Relaxed point defects in Hf5BN4 (I4/m)

Each is one defect in a periodic cell, named by the atoms that it adds and removes. Nearby atoms may have rearranged, and its site needn't be the most stable one. Unless it was free, the lattice is the bulk crystal's, which may come from another functional.

Ta in place of one B atom (B7Hf40N32Ta), relaxed in r2SCAN:
80
Lattice="-7.2628 7.2628 0 7.2628 0 9.1281 14.5256 14.5256 18.2561" pbc="T T T"
Hf -4.689 7.904 2.079
N -1.459 4.497 2.284
Hf 1.441 2.861 4.508
B 3.607 3.602 4.55
N 0.727 5.047 4.56
N -2.188 6.525 4.571
Hf 0.015 7.255 4.571
Hf -2.904 8.717 4.565
N 4.359 1.419 6.825
Hf 3.597 3.614 6.833
Hf 0.706 5.07 6.831
N 2.879 5.809 6.824
Hf 2.183 7.976 6.843
Hf -0.722 9.429 6.845
N -1.456 11.605 6.841
B 0 7.253 6.863
N 6.47 2.241 9.036
N 2.277 7.989 9.041
Hf 5.782 4.393 9.062
Hf 2.912 5.783 9.082
N 5.085 6.534 9.133
Hf 4.422 8.745 9.076
Hf 7.295 7.268 9.17
Hf 1.47 10.16 9.171
N 0.741 12.318 9.158
N 8.646 2.817 11.392
Hf 7.983 5.08 11.414
Hf 5.157 6.534 11.411
B 7.297 7.27 11.432
N 4.506 8.763 11.41
Hf 6.575 9.446 11.413
Hf 3.666 10.911 11.404
N 5.833 11.644 11.418
N 2.928 13.097 11.414
Hf 2.193 15.223 11.418
Hf 10.174 5.785 13.695
N 9.464 7.987 13.691
N 6.537 9.436 13.696
Hf 8.716 10.177 13.699
Hf 5.781 11.555 13.709
Hf 4.365 15.99 13.687
N 7.996 12.261 13.756
N 5.017 13.74 13.754
Hf 7.144 14.269 13.97
Hf 12.316 6.523 16.027
N 11.639 8.693 15.954
N 8.704 10.135 15.978
Hf 10.902 10.896 15.973
Hf 7.999 12.295 16.043
N 10.159 13.078 15.979
Hf 9.432 15.217 15.976
Hf 6.559 16.693 15.971
N 5.831 18.885 15.969
B 7.253 14.492 16.084
Hf 13.081 11.625 18.248
Hf 11.545 15.966 18.2
Hf 8.703 17.445 18.249
N 13.817 9.468 18.255
B 10.905 10.89 18.253
Hf 10.187 13.054 18.266
N 12.332 13.795 18.255
Hf 14.528 14.547 18.291
N 9.449 15.25 18.261
N 8.001 19.602 18.253
Hf 13.445 16.964 20.313
N 15.961 10.201 20.542
Hf 12.395 13.841 20.548
N 11.528 15.981 20.512
Hf 10.81 18.205 20.53
N 10.223 20.317 20.512
Hf 15.221 12.414 20.551
Ta 14.793 15.109 20.915
B 18.152 10.896 22.816
Hf 17.438 13.085 22.828
N 16.688 15.226 22.782
N 13.77 16.669 22.774
Hf 13.067 18.878 22.83
Hf 19.612 13.792 25.092
N 15.948 17.396 25.084
B 18.14 18.154 27.366

Ta in place of one N atom (B8Hf40N31Ta), relaxed in r2SCAN:
80
Lattice="-7.2628 7.2628 0 7.2628 0 9.1281 14.5256 14.5256 18.2561" pbc="T T T"
N -1.474 4.345 2.322
Hf -5.1 7.992 2.306
Hf 1.472 2.864 4.61
B 3.626 3.605 4.568
N 0.738 5.055 4.628
N -2.184 6.507 4.562
Hf -2.924 8.698 4.557
N 4.381 1.416 6.835
Hf 3.642 3.589 6.841
Hf 0.739 5.085 6.831
N 2.876 5.802 6.841
B 0.021 7.256 6.826
Hf 2.163 7.992 6.822
Hf -0.707 9.433 6.816
N -1.474 11.608 6.806
N 6.546 2.207 9.128
Hf 5.824 4.372 9.128
Hf 2.859 5.758 9.128
N 4.812 6.478 9.128
Hf 0.037 7.308 9.128
Hf 6.513 7.608 9.128
N 2.141 8.008 9.128
Hf 4.14 8.752 9.128
Hf 1.412 10.264 9.128
Ta 0.974 13.363 9.128
B 7.262 7.187 11.285
Hf 2.189 15.168 11.35
N 8.711 2.869 11.446
N 4.321 8.692 11.429
Hf 6.535 9.451 11.441
Hf 3.628 10.889 11.414
N 5.85 11.627 11.415
Hf 5.014 6.505 11.472
N 3.001 13.059 11.451
Hf 7.931 4.939 11.583
Hf 7.27 7.255 13.646
Hf 8.735 10.127 13.647
N 8.001 12.318 13.628
Hf 10.177 5.787 13.676
N 9.455 7.972 13.661
N 6.526 9.421 13.675
B 10.889 10.868 13.688
Hf 5.799 11.564 13.669
N 5.079 13.77 13.694
Hf 7.27 14.518 13.738
Hf 4.339 15.961 13.699
Hf 7.931 12.202 15.801
Hf 12.276 6.505 15.912
N 8.711 10.131 15.938
N 10.264 13.059 15.934
Hf 6.535 16.714 15.944
N 11.584 8.692 15.955
Hf 10.891 10.889 15.97
Hf 9.452 15.168 16.034
N 5.85 18.89 15.969
B 7.262 14.45 16.099
N 13.807 9.662 18.256
B 10.937 10.884 18.256
Hf 13.139 11.619 18.256
Hf 10.59 13.05 18.256
N 12.519 13.858 18.256
N 9.594 15.221 18.256
Hf 11.68 15.987 18.256
Hf 8.76 17.392 18.256
B 10.906 18.142 18.256
N 7.999 19.579 18.256
N 15.961 10.117 20.52
N 11.644 15.942 20.549
Hf 10.905 18.114 20.543
N 10.139 20.327 20.543
Hf 15.264 12.348 20.554
Hf 12.394 13.819 20.583
B 14.547 14.519 20.558
Hf 13.818 16.696 20.568
Hf 17.44 13.049 22.836
N 13.789 16.683 22.837
Hf 13.062 18.827 22.843
N 16.718 15.234 22.852
Hf 19.657 13.819 25.057
N 15.961 17.38 25.12

Mo in place of one Hf atom (B8Hf39MoN32), relaxed in r2SCAN:
80
Lattice="-7.2628 7.2628 0 7.2628 0 9.1281 14.5256 14.5256 18.2561" pbc="T T T"
N -1.439 4.359 2.288
Hf -5.086 7.965 2.251
Hf 1.458 2.914 4.56
N 0.743 5.064 4.574
N -2.198 6.525 4.574
Hf 0.003 7.265 4.598
Hf -2.909 8.72 4.571
N -1.439 11.622 6.842
N 4.382 1.44 6.852
Hf 3.634 3.633 6.853
Hf 0.704 5.091 6.88
N 2.887 5.827 6.852
B 0.003 7.265 6.88
Hf 2.177 7.965 6.88
Hf -0.697 9.438 6.88
N 6.514 2.235 9.129
B 3.634 3.633 9.129
Hf 5.809 4.384 9.129
Hf 2.875 5.815 9.129
N 5.054 6.516 9.129
Mo 0.003 7.265 9.129
N 2.236 8.017 9.129
Hf 4.385 8.722 9.129
Hf 1.453 10.136 9.129
N 0.752 12.315 9.129
N 8.704 2.886 11.406
Hf 7.969 5.097 11.406
Hf 5.099 6.562 11.406
B 7.266 7.265 11.427
N 4.361 8.707 11.416
Hf 6.563 9.432 11.406
Hf 3.634 10.896 11.406
N 5.828 11.643 11.406
N 2.909 13.085 11.416
Hf 2.171 15.23 11.406
Hf 10.179 5.809 13.699
N 9.467 8.004 13.702
N 6.526 9.465 13.702
Hf 8.721 10.177 13.699
B 3.635 10.896 13.693
Hf 5.811 11.615 13.688
N 8.006 12.327 13.684
N 5.065 13.788 13.684
Hf 4.353 15.983 13.688
Hf 12.361 6.562 15.98
N 11.623 8.707 15.97
N 8.704 10.148 15.98
Hf 10.897 10.896 15.981
Hf 7.969 12.36 15.98
N 10.171 13.085 15.97
B 7.266 14.527 15.96
Hf 9.433 15.23 15.98
Hf 6.563 16.695 15.98
N 5.828 18.906 15.98
N 13.78 9.476 18.257
B 10.897 10.896 18.257
Hf 13.079 11.655 18.257
Hf 10.147 13.07 18.257
N 12.296 13.775 18.257
Hf 7.266 14.527 18.257
N 9.478 15.276 18.257
Hf 11.656 15.977 18.257
Hf 8.723 17.408 18.257
N 8.018 19.557 18.257
N 15.971 10.17 20.544
Hf 15.229 12.354 20.507
Hf 12.355 13.827 20.507
B 14.529 14.527 20.506
N 11.645 15.965 20.534
Hf 13.828 16.701 20.507
Hf 10.897 18.159 20.534
N 10.15 20.352 20.534
Hf 17.441 13.072 22.816
Hf 14.529 14.527 22.789
N 16.729 15.267 22.812
N 13.789 16.728 22.812
B 10.897 18.159 22.821
Hf 13.074 18.878 22.827
Hf 19.618 13.827 25.136
N 15.971 17.433 25.098

Mo in place of one B atom (B7Hf40MoN32), relaxed in r2SCAN:
80
Lattice="-7.2628 7.2628 0 7.2628 0 9.1281 14.5256 14.5256 18.2561" pbc="T T T"
Hf 0 0.012 0.011
Hf -4.748 7.926 2.12
N -1.459 4.466 2.278
Hf 1.432 2.835 4.49
B 3.604 3.602 4.549
N 0.726 5.046 4.555
N -2.183 6.528 4.57
Hf 0.011 7.259 4.571
Hf -2.905 8.714 4.571
N 4.362 1.421 6.831
Hf 3.596 3.616 6.832
Hf 0.714 5.068 6.823
N 2.882 5.811 6.822
Hf 2.184 7.979 6.838
Hf -0.724 9.435 6.841
N -1.45 11.611 6.841
B 0.002 7.253 6.865
N 6.486 2.234 9.057
B 3.619 3.631 9.113
Hf 5.784 4.389 9.063
Hf 2.916 5.788 9.084
N 5.084 6.538 9.14
N 2.259 7.995 9.063
Hf 4.41 8.743 9.078
Hf 7.29 7.271 9.166
Hf 1.475 10.173 9.156
N 0.738 12.327 9.157
N 8.655 2.842 11.375
Hf 7.993 5.084 11.414
Hf 5.149 6.528 11.413
B 7.293 7.269 11.428
N 4.478 8.737 11.403
Hf 6.564 9.443 11.415
Hf 3.653 10.907 11.402
N 5.838 11.652 11.418
N 2.935 13.104 11.413
Hf 2.187 15.235 11.42
Hf 10.169 5.784 13.699
N 9.458 7.984 13.69
N 6.538 9.435 13.694
Hf 8.719 10.177 13.706
B 10.889 10.896 13.69
Hf 5.781 11.56 13.711
N 7.994 12.278 13.746
N 5.027 13.751 13.742
Hf 4.359 15.994 13.694
Hf 7.167 14.313 13.936
Hf 12.321 6.523 16.024
N 11.638 8.694 15.96
N 8.701 10.139 15.971
Hf 10.9 10.897 15.974
Hf 8.003 12.307 16.04
N 10.16 13.082 15.98
Hf 9.439 15.227 15.98
Hf 6.555 16.699 15.972
N 5.832 18.887 15.969
B 7.254 14.496 16.069
Hf 13.08 11.616 18.245
Hf 11.555 15.977 18.211
Hf 8.708 17.443 18.246
N 13.814 9.464 18.259
B 10.906 10.893 18.253
Hf 10.187 13.059 18.257
N 12.339 13.8 18.264
N 9.448 15.254 18.266
N 8.001 19.609 18.263
Hf 13.518 16.938 20.353
N 15.955 10.203 20.538
Hf 15.223 12.397 20.548
Hf 12.38 13.831 20.544
N 11.556 15.979 20.516
Hf 10.824 18.197 20.532
N 10.21 20.328 20.517
Mo 14.745 15.007 20.852
Hf 17.447 13.08 22.835
N 16.716 15.22 22.811
N 13.756 16.678 22.797
Hf 13.068 18.874 22.834
Hf 19.613 13.79 25.09
N 15.948 17.395 25.082

Mo in place of one N atom (B8Hf40MoN31), relaxed in r2SCAN:
80
Lattice="-7.2628 7.2628 0 7.2628 0 9.1281 14.5256 14.5256 18.2561" pbc="T T T"
N -1.56 4.312 2.342
Hf -5.101 7.973 2.302
Hf -2.906 8.735 4.543
Hf 1.469 2.865 4.623
N -2.213 6.53 4.55
N 0.745 5.057 4.739
N 4.396 1.468 6.812
Hf 3.672 3.649 6.84
N 2.905 5.821 6.842
B 0.034 7.276 6.836
Hf 2.191 7.973 6.823
Hf -0.698 9.456 6.823
N -1.428 11.645 6.835
Hf 0.73 5.092 6.871
N 6.514 2.178 9.141
B 3.666 3.661 9.122
Hf 5.868 4.378 9.15
Hf 2.939 5.819 9.126
N 5.032 6.574 9.118
N 2.225 7.958 9.126
Hf 4.3 8.773 9.132
Hf 1.38 9.997 9.1
Mo 1.27 12.525 9.669
Hf 2.177 15.145 11.337
Hf 5.054 6.551 11.411
B 7.269 7.156 11.361
N 4.349 8.706 11.399
Hf 6.548 9.416 11.394
Hf 3.545 10.948 11.391
N 5.811 11.616 11.403
N 2.882 13.075 11.383
N 8.669 2.79 11.519
Hf 7.726 4.862 11.783
Hf 10.181 5.808 13.711
Hf 7.261 7.275 13.67
N 9.445 7.983 13.656
N 6.52 9.452 13.67
Hf 8.699 10.163 13.669
B 3.625 10.894 13.678
B 10.859 10.875 13.688
Hf 5.811 11.602 13.666
N 7.993 12.32 13.694
N 5.056 13.778 13.677
Hf 7.233 14.506 13.689
Hf 4.321 15.962 13.681
N 8.71 10.13 15.937
N 10.211 13.137 15.853
B 7.265 14.552 15.942
Hf 9.431 15.289 15.94
Hf 12.341 6.559 15.968
N 11.614 8.712 15.96
Hf 10.868 10.88 15.96
Hf 7.981 12.345 16.009
Hf 6.516 16.718 15.952
N 5.828 18.905 15.98
Hf 10.516 13.316 17.96
Hf 14.39 7.411 18.178
B 10.793 10.995 18.238
Hf 13.059 11.603 18.246
N 12.512 13.851 18.244
N 9.522 15.376 18.196
Hf 11.67 16.038 18.234
Hf 8.733 17.442 18.249
N 13.77 9.503 18.25
N 8.011 19.585 18.266
Hf 7.283 21.762 18.256
N 15.946 10.132 20.52
Hf 15.239 12.339 20.524
Hf 12.364 13.805 20.528
B 14.53 14.494 20.544
N 11.609 15.944 20.529
Hf 10.876 18.139 20.538
N 10.145 20.335 20.528
Hf 13.783 16.646 20.568
Hf 17.424 13.066 22.808
N 16.723 15.251 22.812
N 13.755 16.694 22.833
Hf 13.001 18.831 22.894
Hf 19.683 13.858 25.026
N 15.967 17.436 25.119
